Relaxed surfaces of ZrPd8 (I4/mmm)

Miller indices refer to the conventional cell with roughly a = 8.4 Å, c = 4.0 Å. A slab's termination, or an adsorbate's site, needn't be the most stable one. Unless it was free, the lattice is the bulk crystal's, which may come from another functional.

A (301) slab (32 Pd and 4 Zr atoms), relaxed in RPBE:
36
Lattice="8.5167 0 0 4.2583 7.3889 0 0 0 21.9807" pbc="T T F"
Pd 1.448 0.78 7.534
Pd 7.068 0.78 7.534
Pd 2.854 3.228 7.482
Pd 5.663 3.228 7.482
Pd 4.258 5.704 7.515
Pd 7.103 5.719 7.499
Pd 9.93 5.719 7.499
Pd 8.517 3.258 7.561
Zr 4.258 0.754 7.675
Pd 2.844 1.632 9.819
Pd 5.673 1.632 9.819
Zr 4.258 4.103 9.781
Pd 7.073 4.09 9.838
Pd 9.96 4.09 9.838
Pd 5.678 6.543 9.836
Pd 11.355 6.543 9.836
Pd 8.517 6.553 9.812
Pd 8.517 1.624 9.871
Pd 2.815 0.009 12.143
Pd 5.702 0.009 12.143
Pd 4.258 2.475 12.11
Pd 5.678 4.945 12.145
Pd 11.355 4.945 12.145
Pd 7.102 2.467 12.161
Pd 9.931 2.467 12.161
Pd 8.517 4.935 12.169
Zr 4.258 7.385 12.199
Zr 8.517 3.345 14.305
Pd 4.258 0.841 14.42
Pd 2.81 3.319 14.447
Pd 5.707 3.319 14.447
Pd 1.405 0.871 14.499
Pd 7.112 0.871 14.499
Pd 4.258 5.784 14.465
Pd 7.103 5.769 14.482
Pd 9.93 5.769 14.482

A (301) slab with H added as an adsorbate (1 H, 32 Pd and 4 Zr atoms), relaxed in RPBE with the first 18 atoms held:
37
Lattice="8.5167 0 0 4.2583 7.3889 0 0 0 21.9807" pbc="T T F"
Pd 2.854 3.228 6.232
Pd 5.663 3.228 6.232
Pd 7.103 5.719 6.249
Pd 9.93 5.719 6.249
Pd 1.448 0.78 6.284
Pd 7.068 0.78 6.284
Pd 8.517 3.258 6.311
Pd 4.258 5.704 6.265
Zr 4.258 0.754 6.425
Zr 4.258 4.103 8.531
Pd 2.844 1.632 8.569
Pd 5.673 1.632 8.569
Pd 8.517 1.624 8.621
Pd 7.073 4.09 8.588
Pd 9.96 4.09 8.588
Pd 5.678 6.543 8.586
Pd 11.355 6.543 8.586
Pd 8.517 6.553 8.562
Pd 2.815 0.003 10.899
Pd 5.701 0.003 10.899
Pd 4.258 2.467 10.863
Pd 7.1 2.462 10.905
Pd 9.933 2.462 10.905
Pd 5.68 4.939 10.898
Pd 8.517 4.924 10.925
Pd 11.354 4.939 10.898
Zr 4.258 7.382 10.937
Zr 8.517 3.31 13.042
Pd 1.396 0.876 13.246
Pd 4.258 0.864 13.2
Pd 7.121 0.876 13.246
Pd 2.809 3.319 13.195
Pd 5.707 3.319 13.195
Pd 4.258 5.786 13.211
Pd 7.083 5.756 13.246
Pd 9.95 5.756 13.246
H 8.517 6.625 13.955

A (301) slab with H added as an adsorbate (1 H, 32 Pd and 4 Zr atoms), relaxed in RPBE with the first 18 atoms held:
37
Lattice="8.5167 0 0 4.2583 7.3889 0 0 0 21.9807" pbc="T T F"
Pd 2.854 3.228 6.232
Pd 5.663 3.228 6.232
Pd 7.103 5.719 6.249
Pd 9.93 5.719 6.249
Pd 1.448 0.78 6.284
Pd 7.068 0.78 6.284
Pd 8.517 3.258 6.311
Pd 4.258 5.704 6.265
Zr 4.258 0.754 6.425
Zr 4.258 4.103 8.531
Pd 2.844 1.632 8.569
Pd 5.673 1.632 8.569
Pd 8.517 1.624 8.621
Pd 7.073 4.09 8.588
Pd 9.96 4.09 8.588
Pd 5.678 6.543 8.586
Pd 11.355 6.543 8.586
Pd 8.517 6.553 8.562
Pd 2.813 0.002 10.898
Pd 5.705 0.002 10.898
Pd 4.259 2.463 10.856
Pd 7.102 2.458 10.909
Pd 9.932 2.459 10.909
Pd 2.845 4.935 10.893
Pd 5.673 4.935 10.893
Pd 8.517 4.925 10.907
Zr 4.259 7.374 10.944
Zr 8.518 3.328 13.054
Pd 4.259 0.823 13.164
Pd 2.818 3.297 13.182
Pd 5.701 3.297 13.182
Pd 7.113 5.731 13.221
Pd 9.922 5.731 13.221
Pd 1.415 0.853 13.291
Pd 7.104 0.853 13.291
Pd 4.259 5.764 13.263
H 8.518 0.025 14.102

A (301) slab with H added as an adsorbate (1 H, 32 Pd and 4 Zr atoms), relaxed in RPBE with the first 18 atoms held:
37
Lattice="8.5167 0 0 4.2583 7.3889 0 0 0 21.9807" pbc="T T F"
Pd 2.854 3.228 6.232
Pd 5.663 3.228 6.232
Pd 7.103 5.719 6.249
Pd 9.93 5.719 6.249
Pd 1.448 0.78 6.284
Pd 7.068 0.78 6.284
Pd 8.517 3.258 6.311
Pd 4.258 5.704 6.265
Zr 4.258 0.754 6.425
Zr 4.258 4.103 8.531
Pd 2.844 1.632 8.569
Pd 5.673 1.632 8.569
Pd 8.517 1.624 8.621
Pd 7.073 4.09 8.588
Pd 9.96 4.09 8.588
Pd 5.678 6.543 8.586
Pd 11.355 6.543 8.586
Pd 8.517 6.553 8.562
Pd 5.697 0.002 10.891
Pd 1.417 2.451 10.9
Pd 4.262 2.464 10.877
Pd 7.101 2.46 10.916
Pd 5.671 4.933 10.893
Pd 8.514 4.923 10.923
Pd 11.349 4.933 10.892
Pd 7.074 7.382 10.899
Zr 12.764 7.377 10.942
Zr 8.534 3.325 13.049
Pd 4.246 0.835 13.17
Pd 1.388 0.867 13.241
Pd 7.098 0.869 13.241
Pd 2.786 3.313 13.199
Pd 5.656 3.297 13.225
Pd 4.222 5.791 13.214
Pd 9.913 5.761 13.219
Pd 7.076 5.791 13.254
H 6.678 4.354 14.17

A (301) slab with H added as an adsorbate (1 H, 32 Pd and 4 Zr atoms), relaxed in RPBE with the first 18 atoms held:
37
Lattice="8.5167 0 0 4.2583 7.3889 0 0 0 21.9807" pbc="T T F"
Pd 2.854 3.228 6.232
Pd 5.663 3.228 6.232
Pd 7.103 5.719 6.249
Pd 9.93 5.719 6.249
Pd 1.448 0.78 6.284
Pd 7.068 0.78 6.284
Pd 8.517 3.258 6.311
Pd 4.258 5.704 6.265
Zr 4.258 0.754 6.425
Zr 4.258 4.103 8.531
Pd 2.844 1.632 8.569
Pd 5.673 1.632 8.569
Pd 8.517 1.624 8.621
Pd 7.073 4.09 8.588
Pd 9.96 4.09 8.588
Pd 5.678 6.543 8.586
Pd 11.355 6.543 8.586
Pd 8.517 6.553 8.562
Pd 2.813 0.008 10.896
Pd 5.704 0.008 10.896
Zr 8.517 0.005 10.941
Pd 4.258 2.47 10.856
Pd 7.104 2.478 10.917
Pd 9.929 2.478 10.917
Pd 5.682 4.949 10.891
Pd 8.517 4.938 10.92
Pd 11.351 4.949 10.891
Zr 8.517 3.337 13.06
Pd 4.258 0.814 13.208
Pd 1.405 0.886 13.245
Pd 7.112 0.886 13.245
Pd 2.835 3.346 13.216
Pd 5.681 3.346 13.216
Pd 4.258 5.814 13.204
Pd 7.098 5.759 13.228
Pd 9.935 5.759 13.228
H 4.258 2.39 13.962

A (301) slab with CO added as an adsorbate (1 C, 1 O, 32 Pd and 4 Zr atoms), relaxed in RPBE with the first 18 atoms held:
38
Lattice="8.5167 0 0 4.2583 7.3889 0 0 0 21.9807" pbc="T T F"
Pd 2.854 3.228 6.232
Pd 5.663 3.228 6.232
Pd 7.103 5.719 6.249
Pd 9.93 5.719 6.249
Pd 1.448 0.78 6.284
Pd 7.068 0.78 6.284
Pd 8.517 3.258 6.311
Pd 4.258 5.704 6.265
Zr 4.258 0.754 6.425
Zr 4.258 4.103 8.531
Pd 2.844 1.632 8.569
Pd 5.673 1.632 8.569
Pd 8.517 1.624 8.621
Pd 7.073 4.09 8.588
Pd 9.96 4.09 8.588
Pd 5.678 6.543 8.586
Pd 11.355 6.543 8.586
Pd 8.517 6.553 8.562
Pd 2.808 0.01 10.908
Pd 5.708 0.01 10.908
Pd 4.258 2.468 10.864
Pd 7.105 2.46 10.922
Pd 9.928 2.46 10.922
Pd 5.671 4.941 10.906
Pd 8.516 4.935 10.896
Pd 11.361 4.941 10.906
Zr 4.258 7.371 10.897
Zr 8.516 3.39 13.047
Pd 4.257 0.828 13.174
Pd 2.808 3.29 13.194
Pd 5.706 3.29 13.194
Pd 7.118 5.728 13.228
Pd 9.914 5.728 13.228
Pd 1.396 0.837 13.317
Pd 7.119 0.837 13.317
Pd 4.257 5.786 13.301
C 8.515 0.014 14.648
O 4.257 7.378 15.837

A (301) slab with CO added as an adsorbate (1 C, 1 O, 32 Pd and 4 Zr atoms), relaxed in RPBE with the first 18 atoms held:
38
Lattice="8.5167 0 0 4.2583 7.3889 0 0 0 21.9807" pbc="T T F"
Pd 2.854 3.228 6.232
Pd 5.663 3.228 6.232
Pd 7.103 5.719 6.249
Pd 9.93 5.719 6.249
Pd 1.448 0.78 6.284
Pd 7.068 0.78 6.284
Pd 8.517 3.258 6.311
Pd 4.258 5.704 6.265
Zr 4.258 0.754 6.425
Zr 4.258 4.103 8.531
Pd 2.844 1.632 8.569
Pd 5.673 1.632 8.569
Pd 8.517 1.624 8.621
Pd 7.073 4.09 8.588
Pd 9.96 4.09 8.588
Pd 5.678 6.543 8.586
Pd 11.355 6.543 8.586
Pd 8.517 6.553 8.562
Zr 0 0 10.922
Pd 2.816 0.01 10.895
Pd 5.7 0.01 10.895
Pd 1.422 2.468 10.901
Pd 4.258 2.47 10.881
Pd 7.094 2.468 10.901
Pd 5.683 4.948 10.91
Pd 8.516 4.925 10.933
Pd 11.35 4.948 10.91
Zr 8.516 3.27 13.034
Pd 1.393 0.891 13.25
Pd 4.258 0.872 13.245
Pd 7.122 0.891 13.25
Pd 2.799 3.344 13.204
Pd 5.717 3.344 13.204
Pd 4.258 5.8 13.222
Pd 7.093 5.791 13.29
Pd 9.939 5.79 13.29
C 8.514 6.661 14.543
O 8.515 6.682 15.736

A (301) slab with CO added as an adsorbate (1 C, 1 O, 32 Pd and 4 Zr atoms), relaxed in RPBE with the first 18 atoms held:
38
Lattice="8.5167 0 0 4.2583 7.3889 0 0 0 21.9807" pbc="T T F"
Pd 2.854 3.228 6.232
Pd 5.663 3.228 6.232
Pd 7.103 5.719 6.249
Pd 9.93 5.719 6.249
Pd 1.448 0.78 6.284
Pd 7.068 0.78 6.284
Pd 8.517 3.258 6.311
Pd 4.258 5.704 6.265
Zr 4.258 0.754 6.425
Zr 4.258 4.103 8.531
Pd 2.844 1.632 8.569
Pd 5.673 1.632 8.569
Pd 8.517 1.624 8.621
Pd 7.073 4.09 8.588
Pd 9.96 4.09 8.588
Pd 5.678 6.543 8.586
Pd 11.355 6.543 8.586
Pd 8.517 6.553 8.562
Pd 4.259 2.463 10.85
Pd 2.818 0.004 10.905
Pd 5.7 0.004 10.905
Pd 7.105 2.477 10.923
Pd 9.929 2.477 10.923
Pd 5.684 4.939 10.897
Pd 8.517 4.932 10.921
Pd 11.35 4.939 10.897
Zr 4.259 7.384 10.938
Zr 8.517 3.335 13.062
Pd 1.395 0.873 13.245
Pd 7.122 0.874 13.244
Pd 2.861 3.31 13.235
Pd 5.656 3.31 13.235
Pd 7.097 5.742 13.228
Pd 9.937 5.743 13.228
Pd 4.259 5.809 13.205
Pd 4.258 0.829 13.262
C 4.258 2.421 14.57
O 4.258 2.425 15.758

A (301) slab with CO added as an adsorbate (1 C, 1 O, 32 Pd and 4 Zr atoms), relaxed in RPBE with the first 18 atoms held:
38
Lattice="8.5167 0 0 4.2583 7.3889 0 0 0 21.9807" pbc="T T F"
Pd 2.854 3.228 6.232
Pd 5.663 3.228 6.232
Pd 7.103 5.719 6.249
Pd 9.93 5.719 6.249
Pd 1.448 0.78 6.284
Pd 7.068 0.78 6.284
Pd 8.517 3.258 6.311
Pd 4.258 5.704 6.265
Zr 4.258 0.754 6.425
Zr 4.258 4.103 8.531
Pd 2.844 1.632 8.569
Pd 5.673 1.632 8.569
Pd 8.517 1.624 8.621
Pd 7.073 4.09 8.588
Pd 9.96 4.09 8.588
Pd 5.678 6.543 8.586
Pd 11.355 6.543 8.586
Pd 8.517 6.553 8.562
Pd 2.839 0.008 10.906
Pd 5.678 0.008 10.906
Pd 4.258 2.475 10.878
Pd 7.103 2.461 10.905
Pd 9.93 2.461 10.905
Pd 5.684 4.937 10.897
Pd 8.517 4.927 10.915
Pd 11.349 4.937 10.897
Zr 4.258 7.384 10.942
Zr 8.517 3.343 13.051
Pd 1.39 0.863 13.235
Pd 7.127 0.863 13.235
Pd 2.793 3.336 13.205
Pd 5.724 3.336 13.205
Pd 4.258 5.781 13.205
Pd 7.095 5.756 13.229
Pd 9.938 5.756 13.229
Pd 4.258 0.858 13.259
C 4.258 1.181 15.115
O 4.258 1.294 16.266
